Relaxed structures from a DFT study of the reaction Si-C + H2O → Si-OH + H-C of one molecule with one Si-C bond in hydrogenated amorphous silicon carbide (SiC:H) with 42% H (modelled as Si40C44H60)

They can include metastable forms, forms that only their symmetry keeps from distorting, and reference structures, such as a clean host or a free molecule. Many lattices were held, and may come from another functional. Learned potentials proposed many of the starting structures, and made any amorphous part.

A cell of the film with the gas or its products, at a minimum along the reaction's path (44 C, 62 H, 1 O and 40 Si atoms), relaxed in r2SCAN+rVV10:
147
Lattice="11.4474 0.0899 0.2457 0.0923 10.924 -0.1013 0.2457 -0.1011 11.2469" pbc="T T T"
C 1.963 2.413 0.198
Si 9.596 3.316 0.174
Si 3.098 0.898 0.273
H 6.312 9.348 0.37
H 2.854 9.407 0.38
C 2.199 10.289 0.425
C 3.411 5.347 0.5
H 5.421 0.467 0.983
C 9.513 4.982 1.019
Si 5.182 5.813 0.981
C 8.65 8.02 0.977
Si 10.507 8.604 0.993
C 10.624 1.992 1.071
H 7.376 2.676 1.058
H 10.519 5.376 1.222
H 4.906 7.238 1.24
H 11.318 7.425 1.407
Si 9.582 0.486 1.544
C 4.535 0.867 1.492
H 2.922 5.338 1.487
Si 0.786 2.418 1.72
H 5.379 3.614 1.806
H 4.802 1.831 1.927
H 9.054 4.789 2.002
Si 1.258 10.289 2.032
H 7.124 9.932 2.161
C 10.836 10.047 2.164
H 4.317 0.182 2.32
C 5.608 4.554 2.333
H 2.009 7.965 2.28
H 7.282 1.005 2.391
H 0.737 3.756 2.371
H 6.695 4.53 2.491
H 5.49 8.065 2.625
Si 7.755 8.696 2.659
C 8.283 1.08 2.829
H 6.49 6.65 2.805
H 3.234 9.095 2.826
C 1.36 1.071 2.888
H 8.507 2.149 2.93
C 2.16 8.87 2.886
H 2.415 1.263 3.124
C 6.309 7.646 3.213
H 10.766 7.844 3.542
H 8.64 6.129 3.634
H 3.371 5.062 3.743
H 0.852 1.122 3.854
H 1.925 8.632 3.92
Si 10.497 9.263 3.862
H 4.426 1.967 3.978
Si 4.729 4.483 3.987
H 7.898 3.484 4.06
H 10.612 4.324 4.13
H 0.822 6.797 4.082
C 8.689 9.335 4.2
Si 8.305 0.371 4.581
H 10.587 1.449 4.595
H 5.207 9.809 4.596
C 4.582 2.744 4.732
C 8.761 6.214 4.723
H 3.457 10.178 4.754
Si 5.594 7.323 4.922
C 0.434 6.468 5.045
H 4.183 7.818 4.995
C 7.722 3.46 5.141
Si 10.46 5.386 5.177
H 0.945 9.904 5.158
O 2.842 10.745 5.246
C 5.603 5.519 5.28
C 9.856 1.313 5.398
H 1.933 2.274 5.412
H 1.215 5.893 5.546
Si 8.455 7.911 5.477
C 11.369 9.614 5.533
Si 7.426 5.223 5.599
Si 6.175 2.47 5.67
C 6.771 0.678 5.784
H 2.718 5.145 5.785
Si 5.926 9.94 5.904
Si 3.191 2.708 6.058
Si 9.232 2.958 6.134
C 6.699 8.167 6.165
H 3.023 10.516 6.168
H 8.236 9.911 6.283
Si 11.374 7.96 6.453
Si 10.43 10.893 6.537
C 3.097 4.495 6.576
C 10.282 4.5 6.831
Si 4.848 4.948 6.93
C 9.601 7.681 6.987
C 8.767 10.348 7.114
H 0.876 2.702 7.328
C 5.781 3.326 7.353
H 4.298 8.884 7.368
C 4.867 9.818 7.426
Si 7.572 0.863 7.494
H 2.487 4.633 7.469
C 7.644 5.614 7.479
H 1.697 6.836 7.517
H 4.174 10.631 7.62
C 8.505 2.469 7.704
C 0.98 7.635 7.742
C 3.42 1.846 7.776
Si 9.398 5.987 7.8
H 2.889 0.898 7.889
Si 6.618 7.206 7.865
H 1.584 8.53 7.947
H 4.053 7.003 8.034
Si 7.336 3.889 8.168
Si 11.48 3.86 8.153
C 4.949 6.382 8.167
Si 8.916 8.921 8.216
H 0.433 0.586 8.265
H 0.866 4.909 8.342
C 10.847 0.347 8.398
H 2.794 2.532 8.373
Si 5.114 2.138 8.647
Si 9.72 1.783 8.912
C 6.484 0.742 9.028
Si 5.94 9.888 8.975
H 2.106 10.065 8.967
C 7.314 8.541 9.135
H 4.887 5.988 9.19
H 2.715 4.182 9.496
Si 11.604 7.336 9.648
C 9.946 6.265 9.652
Si 10.229 10.028 9.661
C 10.872 2.98 9.778
H 10.438 5.308 9.897
H 5.02 9.603 10.104
H 3.898 0.658 10.151
H 6.641 6.311 10.23
H 1.121 6.4 10.169
Si 1.325 10.207 10.229
Si 7.993 1.105 10.272
C 5.065 3.04 10.312
Si 6.816 3.889 10.393
Si 0.59 1.674 10.543
C 11.448 8.971 10.556
Si 3.343 3.705 10.756
H 5.261 2.232 11.028
Si 7.895 9.019 11.016
C 8.975 10.613 11.04
C 6.94 5.651 11.058
H 3.201 6.09 11.212
C 7.987 2.701 11.275
Si 8.798 6.214 11.338

A cell of the film after the reaction (44 C, 62 H, 1 O and 40 Si atoms), relaxed in r2SCAN+rVV10:
147
Lattice="11.4474 0.0899 0.2457 0.0923 10.924 -0.1013 0.2457 -0.1011 11.2469" pbc="T T T"
C 1.94 2.487 0.201
Si 9.576 3.399 0.191
Si 3.08 0.974 0.283
H 6.298 9.441 0.435
H 2.832 9.489 0.425
C 3.366 5.406 0.495
C 2.177 10.372 0.452
H 5.427 0.631 0.981
C 9.489 5.061 1.042
Si 5.136 5.845 0.991
C 8.628 8.095 1.028
Si 10.487 8.679 1.034
C 10.603 2.075 1.09
H 7.36 2.771 1.071
H 10.493 5.462 1.241
H 4.869 7.275 1.21
C 4.515 0.949 1.502
H 2.863 5.395 1.476
H 11.307 7.511 1.463
Si 9.558 0.572 1.574
Si 0.766 2.522 1.72
H 5.428 3.622 1.692
H 4.721 1.9 1.995
H 9.036 4.863 2.027
Si 1.226 10.405 2.046
H 7.152 10.035 2.218
C 10.819 10.137 2.196
H 4.333 0.204 2.286
C 5.571 4.526 2.302
H 2.193 8.152 2.33
H 7.27 1.115 2.437
H 0.716 3.866 2.357
H 5.59 8.228 2.392
H 6.65 4.56 2.504
H 6.497 6.801 2.691
Si 7.747 8.787 2.728
C 1.338 1.185 2.903
C 8.274 1.165 2.872
H 8.517 2.229 2.983
C 2.151 9.047 2.963
H 2.395 1.374 3.134
H 3.184 9.407 3.077
H 3.934 6.646 3.212
C 6.235 7.767 3.154
H 8.633 6.266 3.64
H 10.794 7.942 3.588
H 3.239 4.665 3.668
H 0.812 1.254 3.859
Si 4.66 4.3 3.929
H 1.761 8.744 3.933
Si 10.505 9.356 3.9
H 4.491 1.78 4.071
H 7.867 3.535 4.077
H 10.582 4.418 4.144
H 0.816 6.856 4.119
C 8.704 9.416 4.249
Si 4.889 7.039 4.278
Si 8.293 0.442 4.625
H 10.567 1.524 4.636
C 8.717 6.309 4.735
H 5.124 9.921 4.655
C 4.601 2.621 4.762
H 3.27 8.455 4.906
C 0.411 6.541 5.08
C 7.687 3.544 5.158
C 5.475 5.516 5.161
Si 10.419 5.471 5.199
H 0.955 10.012 5.234
O 3.906 7.864 5.328
C 9.836 1.391 5.439
H 2.005 2.044 5.472
Si 8.469 8 5.524
Si 7.336 5.324 5.553
H 1.178 5.954 5.589
C 11.383 9.706 5.59
Si 6.187 2.498 5.709
H 2.627 5.054 5.708
H 6.143 7.653 5.668
C 6.775 0.723 5.831
Si 5.87 10.003 5.941
Si 3.216 2.647 6.09
Si 9.198 3.043 6.16
C 6.769 8.303 6.272
H 8.221 9.985 6.332
C 3.037 4.452 6.52
Si 11.38 8.031 6.507
Si 10.32 0.051 6.688
C 10.248 4.577 6.849
Si 4.772 5.001 6.863
C 9.61 7.757 7.025
C 8.762 10.408 7.162
H 0.836 2.768 7.33
C 5.745 3.398 7.351
H 2.417 4.584 7.406
H 4.335 8.914 7.38
Si 7.561 0.92 7.533
C 7.595 5.694 7.459
C 4.838 9.878 7.478
H 1.683 6.875 7.567
H 4.069 10.626 7.619
C 8.475 2.544 7.729
C 3.423 1.86 7.826
Si 9.356 6.058 7.808
C 0.981 7.686 7.793
H 2.909 0.906 7.944
Si 6.591 7.28 7.91
H 4.015 7.071 7.991
H 1.605 8.565 8.006
C 4.901 6.436 8.109
Si 11.451 3.932 8.165
Si 7.296 3.973 8.166
H 0.414 0.662 8.304
H 0.85 4.975 8.344
Si 8.898 8.981 8.265
C 10.827 0.424 8.443
H 2.777 2.558 8.387
Si 5.105 2.202 8.668
Si 9.694 1.863 8.939
Si 5.907 9.968 9.015
H 2.08 10.126 8.997
C 6.472 0.815 9.064
H 4.832 6.003 9.119
C 7.291 8.61 9.194
H 2.698 4.237 9.477
C 9.897 6.335 9.67
Si 11.569 7.397 9.683
Si 10.208 10.101 9.704
C 10.852 3.059 9.797
H 10.385 5.374 9.914
H 3.876 0.725 10.165
H 1.059 6.447 10.221
H 5.017 9.693 10.171
Si 7.974 1.181 10.301
C 5.047 3.114 10.323
H 6.597 6.391 10.271
Si 1.301 10.272 10.257
Si 6.797 3.967 10.396
Si 0.566 1.744 10.559
C 11.425 9.036 10.594
Si 3.316 3.771 10.746
H 5.241 2.312 11.046
C 6.908 5.717 11.083
Si 7.872 9.099 11.068
C 8.956 10.693 11.079
H 3.178 6.158 11.204
C 7.97 2.784 11.287
Si 8.763 6.29 11.369
